Relaxed surfaces of Bi3PbS6 (Cmc21)

Miller indices refer to the conventional cell with roughly a = 11.1 Å, b = 13.7 Å, c = 6.9 Å. A slab's termination, or an adsorbate's site, needn't be the most stable one. Unless it was free, the lattice is the bulk crystal's, which may come from another functional.

A (130) slab (18 Bi, 6 Pb and 36 S atoms), relaxed in r2SCAN+rVV10 with the first 22 atoms held:
60
Lattice="6.8603 0 0 0 17.854 0 0 0 27.0484" pbc="T T F"
S 4.421 5.034 11.439
S 1.441 14.944 11.42
S 0.991 5.144 11.704
S 4.871 13.088 11.723
Bi 6.423 7.609 12.131
Bi 0.016 17.333 12.401
S 5.014 1.534 12.576
S 1.891 11.563 12.842
S 4.871 9.693 13.12
S 1.584 1.857 13.361
Bi 2.993 14.161 13.59
Bi 6.423 3.693 13.743
Pb 2.804 5.946 13.653
Pb 6.234 11.908 13.68
S 5.014 15.997 13.972
S 1.441 8.161 14.212
S 5.321 6.291 14.49
S 1.584 16.32 14.757
Bi 3.446 0.521 14.931
Bi 2.993 10.245 15.202
S 1.441 4.766 15.61
S 4.421 12.71 15.629
S 2.96 4.737 7.223
S 2.126 6.602 7.246
S 0.586 15.358 7.489
Bi 0.651 10.286 8.219
S 1.808 3.443 8.304
Bi 6.66 17.754 8.367
S 5.383 11.495 8.47
S 2.017 12.316 8.996
S 5.303 2.418 9.089
Pb 6.313 4.852 9.181
Pb 2.876 15.596 9.197
Bi 6.634 13.843 9.541
S 5.025 8.123 9.689
S 1.872 0.209 9.831
Bi 2.849 6.85 9.828
S 5.379 16.56 10.234
S 1.348 9.009 10.471
Bi 3.348 2.613 10.817
Bi 3.604 10.879 10.927
S 5.291 2.701 16.008
S 1.111 13.127 16.027
S 4.888 8.957 16.617
Bi 0.209 7.003 16.659
Bi 0.099 15.531 16.923
S 2.193 1.437 17.177
Bi 6.307 11.732 17.401
Bi 3.594 4.274 17.628
S 1.718 9.853 17.712
Pb 3.066 13.223 18.207
Pb 6.659 2.514 18.344
S 2.27 15.724 18.301
S 5.753 17.811 18.405
S 5.501 5.916 18.494
S 1.991 6.382 18.696
Bi 3.651 8.279 18.772
S 5.822 13.733 18.905
Bi 3.407 0.491 19.225
S 4.12 2.964 19.831

A (130) slab (18 Bi, 6 Pb and 36 S atoms), relaxed in r2SCAN+rVV10 with the first 22 atoms held:
60
Lattice="6.8603 0 0 0 17.854 0 0 0 26.7641" pbc="T T F"
S 1.441 7.268 11.136
S 4.871 5.411 11.439
S 0.991 15.321 11.42
Bi 6.423 17.787 11.847
Bi 0.016 9.657 12.117
S 5.014 11.712 12.292
S 1.891 3.887 12.558
S 4.871 2.017 12.836
S 1.584 12.035 13.077
Bi 2.993 6.484 13.305
Pb 6.234 4.232 13.395
Pb 2.804 16.124 13.369
Bi 6.423 13.871 13.459
S 5.014 8.321 13.687
S 1.441 0.485 13.928
S 5.321 16.468 14.206
S 1.584 8.644 14.473
Bi 3.446 10.699 14.647
Bi 2.993 2.569 14.917
S 4.421 5.034 15.344
S 1.441 14.944 15.326
S 4.871 13.088 15.629
S 0.81 7.606 7.256
S 5.494 15.957 7.387
Bi 0.043 9.988 8.078
S 2.086 13.97 8.141
Bi 0.05 2.104 8.234
S 5.106 3.937 8.22
S 1.738 4.344 8.614
S 5.248 12.376 8.753
Bi 3.409 16.42 8.823
Pb 3.014 7.609 8.992
Pb 6.63 14.482 9.106
Bi 6.652 6.042 9.259
S 4.915 0.797 9.565
S 2.091 10.263 9.615
S 5.487 8.882 9.879
S 1.428 1.119 10.233
Bi 3.468 3.127 10.384
Bi 3.225 12.68 10.455
S 4.45 15.298 10.888
S 1.02 5.057 15.876
Bi 6.655 7.676 16.309
Bi 0.038 17.229 16.38
S 4.858 1.383 16.531
S 2.057 11.473 16.885
S 5.521 10.092 17.149
S 1.484 1.704 17.199
Bi 3.222 14.314 17.505
Pb 3.2 5.874 17.658
Pb 6.444 12.747 17.772
Bi 6.839 3.935 17.941
S 1.818 7.979 18.011
S 5.168 16.012 18.15
Bi 3.48 0.397 18.53
S 1.676 16.419 18.544
S 5.516 6.386 18.623
Bi 3.473 10.368 18.686
S 2.064 4.399 19.377
S 4.24 12.75 19.508

A (110) slab (12 Bi, 4 Pb and 24 S atoms), relaxed in r2SCAN+rVV10 with the first 18 atoms held:
40
Lattice="6.8603 0 0 0 8.7452 0 0 0 30.9982" pbc="T T F"
S 1.584 1.484 11.766
Bi 0.016 7.682 12.063
S 1.441 5.115 12.346
S 4.871 3.63 13.501
Bi 3.446 1.063 13.785
S 5.014 7.262 14.081
Bi 2.993 5.467 14.626
S 1.584 7.922 14.616
S 1.891 2.829 15.214
Pb 6.234 3.532 15.784
S 4.871 1.32 16.354
Bi 6.423 7.762 16.485
S 4.421 5.171 17.11
S 0.991 5.394 17.291
Bi 2.993 2.802 17.917
S 1.441 0.499 18.047
Pb 2.804 7.032 18.617
S 5.321 7.735 19.187
Pb 5.904 1.948 6.989
S 4.607 8.345 7.465
Bi 5.935 6.366 8.301
S 0.942 2.86 8.624
S 4.427 3.237 8.761
S 1.102 7.597 9.235
Bi 2.889 1.125 9.463
Pb 2.514 5.24 9.903
S 5.08 6.046 10.687
Bi 6.291 3.138 11.05
S 5.019 0.811 11.26
S 4.968 2.615 19.798
Bi 6.254 5.144 19.762
S 1.562 3.368 20.374
Bi 0.037 0.893 20.59
S 1.351 6.919 20.915
S 4.819 5.296 22.096
Bi 3.206 3.113 22.371
Bi 2.881 6.792 22.991
S 6.188 1.108 23.156
S 1.375 0.949 23.304
S 1.858 4.7 23.919

A (021) slab (18 Bi, 6 Pb and 36 S atoms), relaxed in r2SCAN+rVV10 with the first 26 atoms held:
60
Lattice="11.0065 0 0 -5.5033 9.657 0 0 0 28.8961" pbc="T T F"
Bi 5.503 1.395 11.539
Pb 0 0.317 11.714
S -3.668 8.049 11.722
S 3.668 8.049 11.722
Bi 5.503 5.758 12.01
S 0 8.348 12.058
Bi 2.117 3.434 13.712
Bi 8.889 3.434 13.712
S 3.668 1.129 13.833
S 7.339 1.129 13.833
S 0 5.386 13.769
Bi -2.117 7.949 14.028
Bi 2.117 7.949 14.028
S 0 1.468 14.129
S 3.67 5.61 14.387
S 7.337 5.61 14.387
Pb 5.503 1.14 15.758
S 0 8.025 15.979
S -3.67 8.645 16.198
S 3.67 8.645 16.198
Bi 5.503 6.269 16.367
S -1.835 3.265 16.55
S 1.835 3.265 16.55
Pb 0 5.191 16.543
Bi 0 0.974 16.838
S 5.503 3.565 16.887
S 0 1.888 7.511
S 5.503 9.595 8.006
S -1.759 5.991 8.816
S 1.759 5.991 8.816
Bi -3.394 7.965 9.127
Bi 3.394 7.965 9.127
Bi 2.212 3.073 9.234
Bi 8.794 3.073 9.234
S 5.503 6.297 9.185
S 3.465 0.845 9.643
S 7.542 0.845 9.643
S 0 3.142 10.799
Pb 0 5.998 10.787
S 3.606 3.86 11.345
S 7.401 3.86 11.345
S 3.673 5.996 18.625
S 7.333 5.996 18.625
Bi -2.114 8.335 18.78
Bi 2.114 8.335 18.78
S 0 6.379 18.935
S 5.503 0.588 18.976
Bi 3.491 3.277 18.98
Bi 7.516 3.277 18.98
S 1.738 0.835 19.24
S 9.268 0.835 19.24
Pb 5.503 6.287 20.606
S 5.503 3.606 20.807
Bi 0 1.775 21.06
S -1.767 3.777 21.074
S 1.767 3.777 21.074
Bi 0 5.84 21.434
S -1.964 7.953 21.402
S 1.964 7.953 21.402
Pb 5.503 0.182 21.658

A (112) slab (24 Bi, 8 Pb and 48 S atoms), relaxed in r2SCAN+rVV10 with the first 28 atoms held:
80
Lattice="8.7452 0 0 3.638 18.4322 0 0 0 27.1331" pbc="T T F"
S 3.303 8.731 11.413
S 4.462 17.451 11.611
Bi 7.286 11.91 11.656
S 5.394 5.699 11.989
S 9.244 6.568 12.126
S 6.99 14.747 12.056
S 9.554 17.01 12.119
Bi 2.882 11.298 12.389
S 3.139 14.213 12.756
Bi 6.917 17.966 12.923
Bi 7.682 0.484 13.03
Pb 7.032 7.605 13.178
S 7.922 3.437 13.536
S 2.829 4.106 13.597
Bi 2.802 7.025 13.615
S 9.081 12.157 13.735
S 5.449 11.565 13.817
Bi 9.581 14.912 14.148
S 5.115 1.277 14.247
Pb 5.351 14.191 14.233
S 1.484 0.792 14.596
Bi 5.467 3.971 14.84
S 2.643 9.512 14.795
S 5.171 6.808 15.24
S 7.213 16.192 15.172
S 7.735 9.071 15.302
S 11.063 17.061 15.309
Bi 1.063 3.358 15.573
S 2.47 1.472 7.03
S 8.467 9.736 7.437
S 7.48 16.639 7.563
Pb 5.46 11.986 7.781
Bi 2.12 4.096 7.953
S 5.524 16.448 8.011
Bi 4.845 1.32 8.133
Bi 9.869 12.279 8.225
S 6.707 9.579 8.408
S 4.627 3.867 8.546
S 2.75 6.697 8.493
S 7.854 6.019 8.733
S 7.572 13.246 8.66
S 10.89 14.725 8.957
Bi 1.149 0.461 9.255
Bi 9.454 7.778 9.758
Bi 4.94 7.225 9.933
Pb 8.588 15.769 9.941
S 3.561 0.387 10.212
S 4.63 12.12 10.244
S 6.92 1.74 10.325
S 1.544 3.247 10.306
S 6.864 9.275 10.537
S 9.754 11.174 10.453
Bi 4.39 14.868 10.533
Bi 7.86 4.264 10.884
Pb 4.295 2.991 11.527
S 9.772 6.213 15.549
Bi 9.582 10.791 16.303
Bi 5.311 10.057 16.351
S 9.78 13.885 16.735
S 7.247 2.718 16.776
S 4.568 14.767 16.899
S 3.629 3.921 17.029
Bi 4.224 17.531 17.066
Bi 7.73 7.153 17.236
Pb 5.435 0.11 17.437
S 6.99 11.772 17.487
Pb 2.754 6.522 17.585
Bi 7.222 14.984 17.566
S 3.237 11.311 18.004
S 9.413 8.85 18.338
S 5.647 8.429 18.535
Bi 2.84 13.739 18.482
S 1.339 1.61 18.779
S 6.943 17.082 18.807
S 11.137 17.393 18.808
S 9.231 5.389 19.027
Bi 8 3.109 19.177
Bi 3.281 3.162 19.467
Pb 7.344 10.168 19.595
S 5.169 1.619 19.772

A (201) slab (18 Bi, 6 Pb and 36 S atoms), relaxed in r2SCAN+rVV10 with the first 22 atoms held:
60
Lattice="11.115 0 0 2.803 10.7557 0 0 0 27.1433" pbc="T T F"
S 2.959 6.886 11.328
Bi 10.922 1.717 11.523
S 11.603 4.403 11.761
S 2.608 1.479 11.852
Pb 10.203 10.73 11.899
Bi 3.388 4.347 12.301
S 8.318 2.403 12.478
Bi 7.394 7.581 12.513
S 6.022 5.19 12.566
S 10.67 8.064 12.911
S 8.096 10.246 13.474
Bi 2.299 8.5 13.669
S 5.069 8.482 13.907
S 11.087 0.515 13.999
Pb 10.839 5.531 14.046
Bi 2.944 0.546 14.447
S 2.306 5.807 14.625
S 4.424 2.882 14.712
Bi 7.083 3.608 14.659
S 8.377 6.655 15.057
S 9.839 3.614 15.621
Bi 9.491 9.201 15.815
Pb 11.372 3.199 7.189
Bi 4.432 5.047 7.408
S 7.03 4.663 7.489
S 4.715 7.517 7.603
S 1.45 5.318 8.129
S 10.41 8.36 8.057
Bi 8.77 0.08 8.329
S 1.442 0.972 8.262
Bi 7.928 7.436 8.376
S 9.641 2.687 9.124
S 6.628 0.985 9.377
Bi 3.649 1.159 9.508
S 4.32 3.818 9.703
Pb 4.198 8.858 9.838
Bi 7.283 3.719 10
Bi 11.576 6.705 10.098
S 7.003 9.104 10.222
S 8.775 6.05 10.388
S 12.637 9.983 10.473
S 7.404 1.07 16.022
Pb 5.89 7.374 16.238
S 12.323 8.812 16.232
S 6.856 9.934 16.72
Bi 10.254 0.895 16.843
S 1.7 1.888 16.835
Bi 3.19 4.367 17.136
S 6.503 4.556 17.229
Bi 9.494 4.904 17.804
Pb 6.654 2.181 18.289
S 4.032 6.796 18.261
S 12.04 5.213 18.366
Bi 12.941 7.984 18.637
S 9.885 9.182 18.609
Bi 2.84 0.504 18.684
S 9.244 2.617 18.983
S 2.954 10.372 18.994
S 4.141 2.805 19.19
S 8.897 10.654 19.527

A (111) slab (24 Bi, 8 Pb and 48 S atoms), relaxed in r2SCAN+rVV10 with the first 30 atoms held:
80
Lattice="11.115 0 0 -2.8624 17.2547 0 0 0 25.1635" pbc="T T F"
S 7.896 6.827 10.565
S 6.465 15.454 10.565
Bi -0.585 7.69 10.755
Bi -2.016 16.317 10.755
Bi 4.427 1.731 11.388
Bi 2.996 10.358 11.388
Pb 3.079 5.795 11.679
Pb 1.648 14.422 11.679
S 1.626 1.774 11.792
S 0.195 10.401 11.792
S 7.031 0.661 11.876
S 5.6 9.288 11.876
S 5.541 4.317 11.997
S 0.497 5.267 12.043
S 4.11 12.944 11.997
S -0.934 13.895 12.043
Pb 7.949 3.056 12.582
Pb 6.518 11.683 12.582
Bi 6.835 7.158 13.168
Bi 5.403 15.785 13.168
S 9.494 7.761 13.575
S 8.063 16.388 13.575
S 4.079 6.674 13.999
S 2.647 15.301 13.999
S 4.262 1.542 14.134
S 2.831 10.169 14.134
S 10.056 2.692 14.189
S 8.625 11.319 14.189
Bi 1.291 1.292 14.508
Bi -0.141 9.919 14.508
Pb 1.581 10.063 7.851
Bi 2.158 6.249 8.032
Bi 0.835 15.073 8.065
S -0.305 5.882 8.583
S 5.006 6.894 8.625
S -0.978 9.649 8.615
S -1.646 14.505 8.596
S 3.611 15.584 8.684
S 0.039 0.811 8.809
S 5.678 2.026 8.827
S 4.271 10.613 8.82
S 1.63 12.717 8.928
S 2.986 4.11 9.088
Bi 6.347 8.98 9.333
Bi 7.84 0.598 9.353
Bi 6.428 4.699 9.488
Bi 5.034 13.517 9.51
Bi 0.427 3.198 9.861
Bi -1.084 12.051 9.912
S 2.117 8.031 10.037
S 8.794 3.309 10.132
S 7.406 11.821 10.115
S 0.737 16.575 10.221
Bi -1.69 14.451 14.672
Bi -0.207 5.6 14.789
S 7.489 5.013 15.028
S 6.154 13.884 14.969
S 7.846 0.205 15.361
S 1.976 3.93 15.425
S 6.429 8.618 15.454
Bi 4.756 4.067 15.616
Bi 3.802 13.062 15.738
Bi 3.556 8.265 15.908
S -0.438 16.306 15.917
S 0.901 7.731 15.964
Bi 2.323 17.159 15.987
Bi 8.91 2.667 16.519
Bi 7.651 10.736 16.579
S -0.317 12.893 17.124
Pb 6.053 15.68 17.111
S -0.109 1.25 17.175
Pb 7.123 6.599 17.202
S 0.083 10.928 17.164
S 5.35 11.471 17.273
S 5.336 2.326 17.411
S 10.123 4.867 17.413
S 4.538 5.947 17.476
S 8.815 13.279 17.452
S 3.543 14.794 17.598
Pb 1.256 3.476 17.975

A (021) slab (12 Bi, 4 Pb and 24 S atoms), relaxed in RPBE with the first 15 atoms held:
40
Lattice="11.3503 0 0 -5.6751 10.0079 0 0 0 24.1989" pbc="T T F"
S 0 3.297 11.023
Pb 0 6.15 11.049
Bi 5.675 1.319 11.368
S 3.83 3.776 11.487
S 7.52 3.776 11.487
Pb 0 0.405 11.794
S -3.813 8.463 11.818
S 3.813 8.463 11.818
Bi 5.675 5.729 11.965
S 0 8.637 12.234
S 0 5.397 13.945
S 3.813 1.189 14.103
S 7.537 1.189 14.103
Bi 2.195 3.6 14.107
Bi 9.155 3.6 14.107
S 0 1.945 7.643
S 5.675 9.975 8.004
S -1.896 6.171 9.029
S 1.896 6.171 9.029
S 5.675 6.607 9.128
Bi -3.509 8.225 9.244
Bi 3.509 8.225 9.244
Bi 2.318 3.226 9.403
Bi 9.033 3.226 9.403
S 3.682 0.943 9.465
S 7.668 0.943 9.465
S 0 1.64 14.185
Bi -2.073 8.543 14.273
Bi 2.073 8.543 14.273
S 3.902 5.864 14.372
S 7.448 5.864 14.372
Pb 5.675 1.339 16.087
S 0 8.594 16.096
Bi 5.675 6.742 16.228
S -3.923 8.842 16.404
S 3.923 8.842 16.404
Bi 0 0.924 16.664
S 1.99 3.293 16.732
S 9.361 3.293 16.732
Pb 0 5.167 16.823

A (021) slab (12 Bi, 4 Pb and 24 S atoms), relaxed in RPBE with the first 21 atoms held:
40
Lattice="11.3503 0 0 -5.6751 10.0079 0 0 0 24.1989" pbc="T T F"
S 0 1.945 6.393
S 5.675 9.975 6.754
S -1.896 6.171 7.779
S 1.896 6.171 7.779
S 5.675 6.607 7.878
Bi -3.509 8.225 7.994
Bi 3.509 8.225 7.994
S 3.682 0.943 8.215
S 7.668 0.943 8.215
Bi 2.318 3.226 8.153
Bi 9.033 3.226 8.153
S 0 3.297 9.773
Pb 0 6.15 9.799
Bi 5.675 1.319 10.118
S 3.83 3.776 10.237
S 7.52 3.776 10.237
Pb 0 0.405 10.544
S -3.813 8.463 10.568
S 3.813 8.463 10.568
Bi 5.675 5.729 10.715
S 0 8.637 10.984
S 3.829 1.201 12.799
S 7.522 1.201 12.799
Bi -2.051 8.573 13.048
Bi 2.051 8.573 13.048
S 0 1.576 13.056
Bi 2.145 3.586 13.241
Bi 9.205 3.586 13.241
S 3.91 5.836 13.178
S 7.44 5.836 13.178
S 0 5.364 13.326
Pb 5.675 1.366 14.808
S 0 8.63 14.875
Bi 5.675 6.635 15.009
S -3.898 8.769 15.23
S 3.898 8.769 15.23
Bi 0 0.724 15.513
S 2.048 3.201 15.796
S 9.302 3.201 15.796
Pb 0 5.029 16.069

A (021) slab with H added as an adsorbate (12 Bi, 1 H, 4 Pb and 24 S atoms), relaxed in RPBE with the first 29 atoms held:
41
Lattice="11.3503 0 0 -5.6751 10.0079 0 0 0 24.1989" pbc="T T F"
Pb 0 5.167 6.126
S 1.99 3.293 6.217
S 9.361 3.293 6.217
Bi 0 0.924 6.285
S -3.923 8.842 6.545
S 3.923 8.842 6.545
Bi 5.675 6.742 6.721
Pb 5.675 1.339 6.861
S 0 8.594 6.853
S 3.902 5.864 8.577
S 7.448 5.864 8.577
Bi -2.073 8.543 8.676
Bi 2.073 8.543 8.676
S 3.813 1.189 8.846
S 7.537 1.189 8.846
S 0 1.64 8.764
Bi 2.195 3.6 8.842
Bi 9.155 3.6 8.842
S 0 5.397 9.004
S 0 8.637 10.715
Bi 5.675 5.729 10.984
S -3.813 8.463 11.131
S 3.813 8.463 11.131
Pb 0 0.405 11.155
S 3.83 3.776 11.462
S 7.52 3.776 11.462
Bi 5.675 1.319 11.581
S 0 3.297 11.926
Pb 0 6.15 11.9
S 7.645 0.924 13.483
Bi 2.187 3.564 13.541
S 3.891 0.73 13.611
Bi 9.063 3.239 13.579
Bi -3.58 8.052 13.717
Bi 3.482 8.354 13.694
S 5.577 6.565 13.814
S -1.905 6.103 13.991
S 1.819 6.049 14.099
H 4.824 0.779 14.593
S 5.571 9.959 14.764
S -0.295 1.891 15.345

A (021) slab with H added as an adsorbate (12 Bi, 1 H, 4 Pb and 24 S atoms), relaxed in RPBE with the first 29 atoms held:
41
Lattice="11.3503 0 0 -5.6751 10.0079 0 0 0 24.1989" pbc="T T F"
Pb 0 5.167 6.126
S 1.99 3.293 6.217
S 9.361 3.293 6.217
Bi 0 0.924 6.285
S -3.923 8.842 6.545
S 3.923 8.842 6.545
Bi 5.675 6.742 6.721
Pb 5.675 1.339 6.861
S 0 8.594 6.853
S 3.902 5.864 8.577
S 7.448 5.864 8.577
Bi -2.073 8.543 8.676
Bi 2.073 8.543 8.676
S 3.813 1.189 8.846
S 7.537 1.189 8.846
S 0 1.64 8.764
Bi 2.195 3.6 8.842
Bi 9.155 3.6 8.842
S 0 5.397 9.004
S 0 8.637 10.715
Bi 5.675 5.729 10.984
S -3.813 8.463 11.131
S 3.813 8.463 11.131
Pb 0 0.405 11.155
S 3.83 3.776 11.462
S 7.52 3.776 11.462
Bi 5.675 1.319 11.581
S 0 3.297 11.926
Pb 0 6.15 11.9
S 3.72 0.933 13.48
S 7.63 0.933 13.48
Bi 2.387 3.254 13.509
Bi 8.964 3.254 13.509
Bi -3.499 8.197 13.722
Bi 3.499 8.197 13.722
S 5.675 6.573 13.808
S -1.901 6.126 13.939
S 1.901 6.126 13.939
S 5.675 9.685 15.26
S 0 1.723 15.565
H 0 1.769 16.926
